Relaxed structures from a DFT study of a Si dangling bond (backed by two Si and one O) near the interface of HfO2/SiO2 on Si(001)

They can include metastable forms and reference structures, such as a clean host or a free molecule. Learned potentials proposed many of the starting structures, and made any amorphous part.

A periodic cell (H7Hf66O260Si244, charge -1), relaxed in HSE06:
577
Lattice="10.8885 10.8885 0 -10.8885 10.8885 0 1.0762 -0.3654 37.9438" pbc="T T T"
Si 4.191 9.47 0.018
O -8.03 13.611 0.149
O -2.566 8.107 0.207
O 2.846 13.616 0.155
O -2.559 18.983 0.208
Si -1.414 9.253 0.274
Si -6.858 14.742 0.295
Si 4.031 14.723 0.294
Si -1.435 20.148 0.269
Si 1.599 1.729 0.424
Si 2.023 7.067 0.36
Si -6.782 9.385 0.434
Si 1.626 12.563 0.436
Si 2.006 17.938 0.382
Si -3.68 6.967 0.503
Si -3.731 17.893 0.514
Si -1.711 3.569 0.625
Si -3.378 12.683 0.586
Si 7.508 12.679 0.587
Si -1.71 14.463 0.629
Si 0.26 8.143 1.549
Si 2.914 10.856 1.534
Si 0.239 19.03 1.547
Si 5.546 8.283 1.647
Si -8.06 10.94 1.625
Si 3.035 5.475 1.715
Si -5.252 8.187 1.749
Si -2.401 10.899 1.715
Si 8.472 10.893 1.721
Si -5.215 13.668 1.663
Si 5.666 13.652 1.666
Si 3.025 16.339 1.717
Si -2.575 5.382 1.808
Si 0.112 13.629 1.84
Si -2.6 16.283 1.79
Si 0.105 2.763 1.858
Si 4.248 12.232 2.945
Si -1.096 6.796 2.991
Si -9.363 9.529 2.995
Si 7.001 9.543 3.009
Si -3.852 9.568 3.045
Si 1.559 9.554 2.962
Si -6.617 12.266 2.978
Si -1.111 17.674 2.989
Si 1.568 4.164 3.057
Si -6.549 6.793 3.122
Si 4.373 6.833 3.084
Si 1.555 15.033 3.06
Si -1.106 1.286 3.183
Si -3.968 4.1 3.151
Si -1.1 12.178 3.189
Si -3.964 14.997 3.158
Si -2.498 19.055 4.345
Si -2.541 2.703 4.427
Si 0.216 5.487 4.431
Si -7.978 8.186 4.378
Si -2.48 8.161 4.365
Si 2.916 8.189 4.352
Si -5.258 10.912 4.378
Si 5.627 10.908 4.355
Si -7.961 13.63 4.371
Si -2.54 13.592 4.426
Si 2.934 13.612 4.354
Si 0.21 16.37 4.426
Si -5.247 5.46 4.53
Si 5.632 5.478 4.513
Si -10.635 10.832 4.489
Si 0.269 10.822 4.471
Si 4.284 9.539 5.735
Si -1.156 4.088 5.758
Si 4.255 4.086 5.787
Si -3.832 6.832 5.792
Si 7.055 6.833 5.784
Si 1.576 6.851 5.758
Si -6.604 9.54 5.75
Si -1.147 9.499 5.78
Si 6.974 12.242 5.758
Si -9.283 12.258 5.775
Si -3.907 12.25 5.771
Si 1.605 12.254 5.766
Si -1.157 14.976 5.76
Si 4.245 14.96 5.786
Si 1.563 17.727 5.766
Si -1.161 20.378 5.777
Si 0.211 2.726 7.118
Si -2.496 5.445 7.15
Si 2.908 5.473 7.117
Si -5.228 8.188 7.125
Si 0.209 8.155 7.146
Si 5.659 8.19 7.116
Si -7.938 10.904 7.147
Si -2.525 10.882 7.099
Si 2.953 10.902 7.138
Si 8.359 10.883 7.094
Si -5.254 13.618 7.125
Si 0.215 13.611 7.113
Si 5.636 13.612 7.121
Si -2.499 16.336 7.146
Si 2.909 16.355 7.119
Si 0.202 19.044 7.148
Si -1.176 1.358 8.456
Si -3.892 4.078 8.479
Si 1.56 4.115 8.472
Si -6.597 6.806 8.474
Si -1.143 6.806 8.518
Si 4.294 6.81 8.471
Si -9.321 9.526 8.481
Si -3.862 9.545 8.486
Si 1.571 9.528 8.479
Si 7.024 9.544 8.482
Si -1.173 12.248 8.457
Si -6.575 12.266 8.508
Si 4.312 12.263 8.504
Si -3.89 14.969 8.48
Si 1.558 14.999 8.472
Si -1.148 17.692 8.519
Si 2.95 2.784 9.82
Si -5.242 5.443 9.842
Si 5.645 5.445 9.842
Si -7.939 8.179 9.841
Si 2.951 8.18 9.839
Si 0.168 10.866 9.809
Si 11.054 10.867 9.809
Si -2.542 13.594 9.836
Si 8.346 13.593 9.836
Si 2.952 13.67 9.818
Si 0.209 5.44 9.868
Si -2.522 8.175 9.86
Si 8.364 8.176 9.859
Si -5.196 10.91 9.854
Si 5.692 10.91 9.851
Si 0.209 16.328 9.867
Si 1.559 1.377 11.053
Si 1.56 12.265 11.053
Si -1.205 4.083 11.176
Si -3.903 6.814 11.199
Si 1.585 6.82 11.199
Si 6.985 6.816 11.2
Si -6.535 9.532 11.181
Si -1.183 9.537 11.245
Si 4.354 9.532 11.18
Si 9.703 9.537 11.245
Si -1.205 14.971 11.177
Si 1.583 17.707 11.2
Si 4.314 4.105 11.252
Si -3.863 12.246 11.269
Si 7.025 12.245 11.268
Si 4.313 14.992 11.252
Si 0.172 2.652 12.413
Si -7.924 10.972 12.383
Si 2.965 10.972 12.383
Si 0.172 13.541 12.412
Si -2.553 5.462 12.552
Si 2.963 5.516 12.588
Si -5.208 8.178 12.615
Si 0.218 8.172 12.559
Si 5.68 8.179 12.615
Si -5.214 13.618 12.638
Si 5.674 13.617 12.638
Si -2.553 16.351 12.552
Si 2.963 16.404 12.588
Si 0.217 19.061 12.559
Si -2.559 10.848 12.678
Si 8.329 10.848 12.678
Si 1.528 4.042 13.687
Si -9.223 9.604 13.725
Si 1.666 9.604 13.725
Si 1.528 14.931 13.687
Si -1.161 6.815 13.909
Si -6.613 12.203 13.908
Si -1.104 12.21 13.906
Si 4.275 12.203 13.909
Si 9.784 12.21 13.907
Si -1.162 17.704 13.909
Si -6.638 6.921 14.032
Si 4.251 6.922 14.032
Si -3.878 15.012 14.003
Si 7.01 15.011 14.003
Si -3.885 9.478 14.132
Si 7.003 9.478 14.132
Si 2.618 2.519 15.047
Si 0.04 5.178 15.043
Si 2.618 13.407 15.047
Si 0.04 16.067 15.044
Si 0.561 0.186 15.142
Si 0.561 11.074 15.142
Si -2.167 2.967 15.164
Si -7.61 8.779 15.198
Si 3.278 8.779 15.199
Si -5.792 10.403 15.208
Si 5.097 10.403 15.209
Si -2.167 13.857 15.163
Si -5.034 5.768 15.296
Si 5.854 5.768 15.296
Si -2.648 7.844 15.447
Si 8.24 7.844 15.447
O 1.561 1.396 15.585
O -1.053 4.083 15.647
O 1.561 12.284 15.585
O -1.053 14.971 15.646
O -3.827 6.764 15.754
O 7.061 6.765 15.754
H 0.822 5.8 16.133
H 0.822 16.689 16.134
O 3.04 3.33 16.392
O 3.04 14.218 16.391
O 0.32 10.256 16.547
O -2.723 13.091 16.497
O 8.167 13.09 16.498
O 0.32 21.144 16.547
H -5.514 10.829 16.61
H 5.375 10.829 16.611
O 5.128 5.398 16.707
O 2.499 8.666 16.672
O 5.127 16.288 16.707
O 2.5 19.555 16.672
O -1.977 8.099 16.936
O -1.978 18.988 16.937
Si 1.293 9.374 17.517
Si 1.292 20.262 17.517
Si 2.58 3.393 17.938
Si 2.58 14.282 17.938
O -4.423 14.429 17.903
O 6.466 14.43 17.9
O -0.849 5.933 17.987
Si -3.029 13.613 17.994
Si 7.859 13.613 17.994
O -0.85 16.821 17.987
O 1.063 3.998 18.07
Si 5.311 4.647 18.113
O 1.063 14.887 18.07
Si 5.311 15.536 18.112
Si -1.095 7.522 18.179
O 0.342 8.261 18.203
Si -1.096 18.41 18.179
O 0.342 19.148 18.202
O -1.672 3.495 18.474
O -1.672 14.382 18.474
O 3.82 4.216 18.613
Si -0.393 4.51 18.634
O -8.231 12.803 18.559
O 2.657 12.803 18.559
O 3.82 15.105 18.613
Si -0.393 15.399 18.634
O -8.923 10.273 18.682
O 1.967 10.273 18.681
O -3.414 12.394 18.958
O 7.472 12.397 18.96
O -4.951 5.569 19.289
O 5.938 5.57 19.289
Si -8.83 11.661 19.512
Si 2.059 11.662 19.512
O -1.863 7.768 19.617
O -1.863 18.656 19.617
O 0.555 1.274 19.887
O 0.555 12.162 19.887
O -4.228 10.09 19.975
O 6.66 10.091 19.976
O -0.184 4.741 20.208
Si -3.359 11.447 20.25
O -0.184 15.63 20.208
Si 7.529 11.448 20.251
O -1.768 11.154 20.456
O 9.12 11.154 20.455
Si -4.515 5.198 20.805
Si -4.514 16.087 20.805
O -7.964 11.499 20.86
O 2.925 11.499 20.86
Si -0.503 1.042 21.057
O -3.075 4.545 21.091
Si -0.503 11.93 21.058
O -3.075 15.434 21.091
Si -1.692 8 21.216
Si -1.692 18.888 21.216
Hf -4.896 8.811 21.297
Hf 5.992 8.811 21.299
O -5.621 15.067 21.442
O 5.268 15.066 21.441
O -4.521 6.672 21.5
O 6.368 6.673 21.501
O -0.534 8.957 21.618
O -3.825 12.114 21.636
O 7.064 12.113 21.638
O -0.534 19.845 21.617
O 3.241 5.782 21.674
O 3.242 16.67 21.674
Hf -1.18 4.477 21.823
Hf -1.18 15.366 21.824
O -0.859 2.426 21.897
O -6.741 8.248 21.878
O 4.147 8.248 21.876
O -0.858 13.315 21.897
O -3.04 8.569 22.032
O 7.849 8.569 22.032
O -1.578 6.586 22.061
O -1.578 17.475 22.061
O 2.844 3.171 22.177
Si 3.878 4.392 22.201
O 1.554 7.725 22.156
O 2.844 14.059 22.177
Si 3.878 15.28 22.201
O 1.554 18.613 22.155
O 0.152 0.293 22.338
O 0.152 11.182 22.338
Si 3.014 7.212 22.375
Si 3.014 18.099 22.375
O -5.476 10.274 22.579
O 5.412 10.274 22.581
Hf -7.758 11.945 22.774
Hf 3.13 11.945 22.774
Hf 0.695 9.254 23.134
Hf 0.695 20.142 23.133
O 0.382 4.82 23.15
O 0.382 15.709 23.151
Hf -3.315 6.65 23.323
O -8.297 9.98 23.282
O 2.592 9.98 23.282
Hf -3.315 17.54 23.324
Hf -4.314 11.754 23.526
Hf 6.574 11.754 23.528
O -6.004 12.841 23.574
O 4.884 12.84 23.575
O 1.58 1.838 23.722
O 1.581 12.726 23.723
O -4.423 5.028 23.828
O -4.423 15.917 23.829
O 3.834 4.624 23.854
O -2.039 4.883 23.945
O 3.833 15.512 23.854
O -2.039 15.772 23.946
Hf -0.456 1.561 23.954
O 3.347 7.235 24.046
O -5.012 7.627 24.044
O 5.877 7.627 24.044
Hf -0.456 12.45 23.955
O -2.486 12.89 24.004
O 8.402 12.89 24.004
O 3.347 18.123 24.046
Hf -6.448 9.215 24.131
Hf 4.44 9.216 24.133
Hf 1.838 3.848 24.181
Hf 1.838 14.736 24.182
Hf -0.469 6.05 24.732
O 0.568 7.847 24.664
O -0.251 10.631 24.738
O 10.636 10.63 24.737
Hf -0.47 16.938 24.733
O 0.569 18.734 24.664
O -2.167 7.455 24.782
O -2.167 18.343 24.784
O -4.671 10.173 24.896
O 6.217 10.173 24.898
Hf 5.039 5.938 24.995
Hf -3.395 14.515 25.02
Hf 7.493 14.514 25.019
Hf 5.039 16.826 24.995
O -7.179 11.234 25.07
O 3.71 11.234 25.073
O 0.113 3.08 25.263
O 0.112 13.968 25.264
O 1.371 5.502 25.456
O -4.318 12.584 25.527
O 6.57 12.585 25.527
O 1.371 16.39 25.457
Hf -6.356 13.092 25.711
Hf 4.532 13.091 25.712
O 2.71 3.022 25.893
O 2.71 13.911 25.895
O -5.309 14.913 25.932
O 5.579 14.913 25.932
Hf 2.153 7.333 26.015
O -7.182 8.79 26.029
O 3.706 8.79 26.031
Hf 2.153 18.221 26.015
O -4.195 6.285 26.333
O 6.694 6.285 26.333
O 3.75 6.043 26.509
O -2.281 9.783 26.523
O 8.607 9.782 26.524
O 3.75 16.931 26.51
O -1.105 6.013 26.607
O -1.105 16.901 26.608
Hf -2.589 7.595 26.786
Hf 8.298 7.595 26.788
Hf -0.362 10.444 26.796
Hf 10.526 10.443 26.795
Hf -4.064 10.66 26.758
Hf 6.823 10.659 26.761
O 1.456 0.787 26.858
O -2.907 3.771 26.912
O 1.28 9.136 26.877
Hf -7.871 10.485 26.918
Hf 3.018 10.484 26.922
O 1.457 11.676 26.862
O -2.907 14.658 26.913
O 1.279 20.024 26.876
O -0.961 1.47 27.048
O -0.96 12.36 27.049
Hf 0.935 2.724 27.168
Hf 0.935 13.613 27.169
O -6.198 11.801 27.349
O 4.692 11.8 27.351
O -4.385 8.841 27.566
O 6.503 8.841 27.57
Hf -4.379 4.933 27.903
Hf -4.38 15.822 27.904
O -0.916 7.948 28.023
O -0.916 18.836 28.023
O 1.942 6.917 28.068
O 1.943 17.805 28.069
O -0.505 3.93 28.202
O -3.63 12.044 28.183
O 7.258 12.045 28.185
O -0.506 14.818 28.205
O 2.241 3.8 28.32
O 2.24 14.687 28.323
Hf -2.018 13.401 28.389
Hf 8.87 13.402 28.386
Hf 3.377 5.484 28.497
O -2.865 6.191 28.547
O -5.98 14.584 28.472
O 4.908 14.585 28.472
Hf 3.378 16.37 28.499
O -2.865 17.078 28.549
Hf -0.933 5.872 28.754
O -5.672 6.414 28.848
O 5.215 6.414 28.848
Hf -0.934 16.76 28.754
O -8.116 9.732 28.878
O 2.774 9.732 28.883
O -0.267 10.342 28.872
O 10.622 10.341 28.871
Hf 0.831 8.524 28.982
Hf 0.831 19.411 28.981
Hf -5.294 12.783 29.211
Hf 5.593 12.783 29.212
O 0.923 1.883 29.357
Hf -5.121 8.352 29.398
Hf 5.764 8.352 29.403
O 0.919 12.772 29.36
O -3.59 14.371 29.415
O 7.299 14.371 29.413
O -5.484 10.504 29.654
O 5.404 10.506 29.657
O -7.161 12.412 29.898
O 3.726 12.413 29.898
O 0.179 6.948 30.11
O 0.178 17.835 30.11
Hf 2.355 2.988 30.207
Hf 2.352 13.874 30.21
O -1.622 12.771 30.271
O 9.271 12.773 30.267
O 2.893 5.119 30.376
O -3.512 8.231 30.381
O 7.373 8.225 30.384
O 2.893 16.007 30.378
Hf -7.281 10.384 30.531
Hf 3.609 10.383 30.538
Hf 0.004 11.386 30.59
Hf 10.893 11.386 30.586
O -1.342 4.661 30.759
O -1.344 15.546 30.767
O -6.473 8.502 30.9
O 4.418 8.504 30.909
O 0.901 9.37 30.886
O 0.903 20.257 30.885
O -5.033 13.39 31.247
O 5.853 13.396 31.248
Hf -2.96 14.144 31.41
Hf 7.93 14.142 31.408
O 1.941 0.859 31.605
O 1.939 11.747 31.607
O 1.067 3.698 31.667
O 1.064 14.587 31.671
Si -3.169 8.418 31.947
Si 7.716 8.415 31.95
Si -0.3 4.507 31.975
Si -0.303 15.394 31.984
O 3.517 3.402 32.059
O -3.813 4.933 32.096
O 3.513 14.289 32.062
O -3.821 15.819 32.095
O -1.709 7.855 32.191
Hf 0.281 7.876 32.153
O -1.711 18.741 32.19
Hf 0.276 18.765 32.152
O 2.408 7.227 32.263
O -3.415 9.961 32.33
O 7.474 9.96 32.326
O -1.007 10.997 32.281
O 9.883 10.995 32.274
O 2.405 18.113 32.261
Hf 2.527 5.203 32.468
Si -6.059 13.494 32.517
Si 4.827 13.493 32.518
Hf 2.521 16.087 32.469
O 0.361 5.825 32.614
O -3.069 12.604 32.633
O 7.821 12.601 32.624
O 0.36 16.713 32.618
O 3.201 9.85 32.704
O -7.682 9.85 32.699
O -4.372 7.598 32.764
O 6.516 7.597 32.768
Si -2.473 11.147 32.937
Si 8.417 11.145 32.933
O -6.644 12.013 32.87
O 4.244 12.011 32.864
O 4.735 5.967 32.959
Hf -6.828 7.966 32.97
Hf 4.06 7.97 32.991
Si -8.152 11.372 32.997
Si 2.734 11.372 33.001
O 4.737 16.855 32.95
O -1.108 3.603 33.085
Si 6.385 5.949 33.112
Si -4.504 5.95 33.107
O -1.106 14.491 33.097
O 0.289 8.718 33.941
O -5.461 14.195 33.857
O 5.425 14.195 33.857
O 0.29 19.61 33.938
O 1.917 0.789 34.314
O 1.913 11.679 34.316
O 2.437 5.208 34.421
O 2.449 16.114 34.423
O -3.703 5.848 34.52
O -3.695 16.729 34.519
O -2.622 10.966 34.556
O 8.277 10.966 34.55
Si -0.901 3.439 34.748
O 3.402 7.615 34.821
Si -0.895 14.33 34.762
O 3.423 18.524 34.82
O 0.622 2.884 35.093
O 0.626 13.771 35.104
O -1.626 18.345 35.248
O 3.486 2.524 35.334
O -1.262 4.91 35.296
O -1.634 7.462 35.25
O -2.092 13.395 35.264
O 3.488 13.41 35.335
O 8.794 13.395 35.253
O -1.259 15.799 35.309
Si -0.14 8.135 35.376
Si -5.778 13.676 35.388
Si 5.111 13.67 35.389
Si 2.45 17.362 35.448
Si -0.141 19.028 35.375
Si 1.955 1.951 35.458
Si -2.407 6.061 35.491
Si 2.436 6.452 35.454
O -4.685 12.457 35.518
O 6.212 12.462 35.513
Si 1.959 12.83 35.472
Si -2.408 16.95 35.502
Si -3.073 12.136 35.575
Si 7.817 12.129 35.572
O 0.927 6.976 35.72
O 0.944 17.884 35.722
O -0.085 9.208 36.618
O -5.455 14.676 36.631
O 5.432 14.673 36.632
O -0.088 20.103 36.616
O 1.872 1.253 36.913
O 2.847 5.88 36.913
O 1.88 12.128 36.921
O 2.87 16.799 36.909
O -3.028 5.998 36.985
O -3.033 16.89 36.99
O -2.741 11.685 37.075
O 8.173 11.693 37.069
H -0.163 3.626 37.235
H -5.061 9.591 37.165
H -0.172 14.506 37.232
O -6.791 7.891 37.903
O 4.072 7.904 37.87
